Relaxed structures: Fm-3m NaF(100) on Fm-3m Na2S(111)

5 cells of NaF(100) on 3 of Na2S(111), with [001] along [10-1]; the film is strained by +4.7% and +0.7% in the plane and −0.7% along its normal. The learned potential PET-MAD placed the film on the substrate, for up to three pairs of terminations. DFT then relaxed up to 6 Å on each side of the interface, with the rest of the substrate held and the rest of the film rigid, and the same atoms of each slab alone.

The interface (40 F, 70 Na and 15 S atoms), relaxed in r2SCAN+rVV10:
125
Lattice="4.5791 0 0 -2.2896 11.8969 0 0 0 48" pbc="T T F"
Na 2.295 1.322 6.61
Na 0.005 5.288 6.61
Na 2.295 9.253 6.61
S 0.008 2.645 7.463
S 2.297 6.611 7.463
S 0.008 10.576 7.463
Na 0.011 0.006 8.44
Na 2.301 3.972 8.44
Na 0.011 7.937 8.44
Na -0.006 2.64 10.292
Na 2.284 6.606 10.292
Na -0.006 10.572 10.292
S 0 0 11.223
S 2.29 3.966 11.223
S 0 7.931 11.223
Na 2.29 1.322 12.158
Na 0 5.287 12.158
Na 2.29 9.253 12.158
Na 0 0 14.028
Na 2.29 3.966 14.028
Na 0 7.931 14.028
S 2.29 1.322 14.962
S 0 5.287 14.962
S 2.29 9.253 14.962
Na 0 2.644 15.897
Na 2.29 6.609 15.897
Na 0 10.575 15.897
Na 2.29 1.322 17.767
Na 0 5.287 17.767
Na 2.29 9.253 17.767
S 0.001 2.644 18.706
S 2.302 6.609 18.701
S -0.018 10.575 18.701
Na 2.289 3.967 19.644
Na 0.026 7.933 19.632
Na 2.258 11.894 19.641
Na -0.016 2.631 21.491
Na 2.351 6.63 21.483
Na -0.066 10.558 21.487
S 2.347 3.962 22.47
S 0.033 7.934 22.454
S 2.179 11.888 22.463
Na 0.18 5.298 23.248
Na 2.14 1.287 23.302
Na 2.214 9.244 23.377
Na 3.755 0.575 25.497
F 1.457 0.691 25.507
Na 1.187 3.064 25.515
F 0.87 5.404 25.487
Na 0.902 7.727 25.484
F 1.305 10.086 25.502
F 3.496 2.946 25.601
Na 3.155 5.368 25.555
F -1.38 7.806 25.577
Na -0.958 10.222 25.577
F 3.564 0.591 27.789
Na 1.274 0.662 27.79
F 1.17 3.029 27.803
Na 3.46 2.985 27.802
Na 1.033 5.396 27.798
F 3.325 5.387 27.798
Na -1.236 7.772 27.794
F 1.05 7.754 27.797
Na 1.217 10.122 27.788
F -1.073 10.177 27.801
F 1.193 0.635 30.066
Na 3.482 0.619 30.059
Na 1.155 3.012 30.066
F 3.445 3.002 30.07
F 1.108 5.388 30.07
Na 3.397 5.386 30.062
F -1.175 7.769 30.067
Na 1.114 7.764 30.063
F 1.171 10.139 30.067
Na -1.118 10.152 30.062
Na 1.148 0.628 32.334
F 3.438 0.628 32.334
F 1.148 3.007 32.334
Na 3.438 3.007 32.334
Na 1.148 5.387 32.334
F 3.438 5.387 32.334
Na -1.141 7.766 32.334
F 1.148 7.766 32.334
F -1.141 10.146 32.334
Na 1.148 10.146 32.334
F 1.148 0.628 34.591
Na 3.438 0.628 34.591
Na 1.148 3.007 34.591
F 3.438 3.007 34.591
F 1.148 5.387 34.591
Na 3.438 5.387 34.591
F -1.141 7.766 34.591
Na 1.148 7.766 34.591
Na -1.141 10.146 34.591
F 1.148 10.146 34.591
Na 1.148 0.628 36.847
F 3.438 0.628 36.847
F 1.148 3.007 36.847
Na 3.438 3.007 36.847
Na 1.148 5.387 36.847
F 3.438 5.387 36.847
Na -1.141 7.766 36.847
F 1.148 7.766 36.847
F -1.141 10.146 36.847
Na 1.148 10.146 36.847
F 1.154 0.63 39.117
Na 3.443 0.633 39.121
Na 1.154 3.012 39.121
F 3.444 3.01 39.117
F 1.154 5.389 39.117
Na 3.443 5.392 39.121
F -1.135 7.768 39.117
Na 1.154 7.771 39.121
F 1.154 10.148 39.117
Na -1.136 10.15 39.121
Na 1.148 0.628 41.377
F 3.438 0.627 41.408
F 1.149 3.007 41.408
Na 3.437 3.007 41.377
Na 1.148 5.387 41.377
F 3.438 5.386 41.408
Na -1.142 7.766 41.377
F 1.149 7.766 41.408
F -1.141 10.145 41.408
Na 1.148 10.145 41.377

The strained slab of Fm-3m NaF(100) alone (40 F and 40 Na atoms), relaxed in r2SCAN+rVV10:
80
Lattice="4.5791 0 0 -2.2896 11.8969 0 0 0 30.24" pbc="T T F"
F 1.143 0.623 7.166
Na 3.432 0.619 7.197
Na 1.149 3.01 7.196
F 3.435 3.006 7.165
F 1.15 5.381 7.169
Na 3.437 5.38 7.202
F -1.142 7.762 7.167
Na 1.15 7.759 7.196
Na -1.148 10.147 7.199
F 1.144 10.141 7.166
Na 1.143 0.63 9.454
F 3.43 0.628 9.459
F 1.145 3.004 9.459
Na 3.435 3 9.456
Na 1.147 5.384 9.456
F 3.439 5.384 9.461
Na -1.145 7.763 9.455
F 1.147 7.763 9.459
F -1.147 10.143 9.46
Na 1.143 10.138 9.456
F 1.146 0.625 11.729
Na 3.436 0.623 11.73
Na 1.147 3.004 11.73
F 3.437 3.005 11.73
F 1.149 5.384 11.729
Na 3.437 5.382 11.73
F -1.142 7.763 11.73
Na 1.145 7.762 11.731
Na -1.144 10.143 11.73
F 1.146 10.144 11.729
Na 1.148 0.626 14.001
F 3.437 0.626 14.001
F 1.148 3.005 14.001
Na 3.437 3.005 14.001
Na 1.148 5.385 14.001
F 3.437 5.385 14.001
Na -1.142 7.764 14.001
F 1.148 7.764 14.001
F -1.142 10.143 14.001
Na 1.148 10.143 14.001
F 1.148 0.626 16.257
Na 3.437 0.626 16.257
Na 1.148 3.005 16.257
F 3.437 3.005 16.257
F 1.148 5.385 16.257
Na 3.437 5.385 16.257
F -1.142 7.764 16.257
Na 1.148 7.764 16.257
Na -1.142 10.143 16.257
F 1.148 10.143 16.257
Na 1.148 0.626 18.514
F 3.437 0.626 18.514
F 1.148 3.005 18.514
Na 3.437 3.005 18.514
Na 1.148 5.385 18.514
F 3.437 5.385 18.514
Na -1.142 7.764 18.514
F 1.148 7.764 18.514
F -1.142 10.143 18.514
Na 1.148 10.143 18.514
F 1.154 0.628 20.784
Na 3.443 0.631 20.788
Na 1.153 3.01 20.788
F 3.443 3.007 20.784
F 1.154 5.387 20.784
Na 3.443 5.389 20.788
F -1.136 7.766 20.784
Na 1.153 7.769 20.788
Na -1.136 10.148 20.788
F 1.154 10.146 20.784
Na 1.147 0.625 23.044
Na 3.437 3.005 23.044
Na 1.147 5.384 23.044
Na -1.142 7.764 23.044
Na 1.147 10.143 23.044
F 3.438 0.625 23.075
F 1.148 3.005 23.075
F 3.438 5.384 23.075
F 1.148 7.763 23.075
F -1.141 10.143 23.075
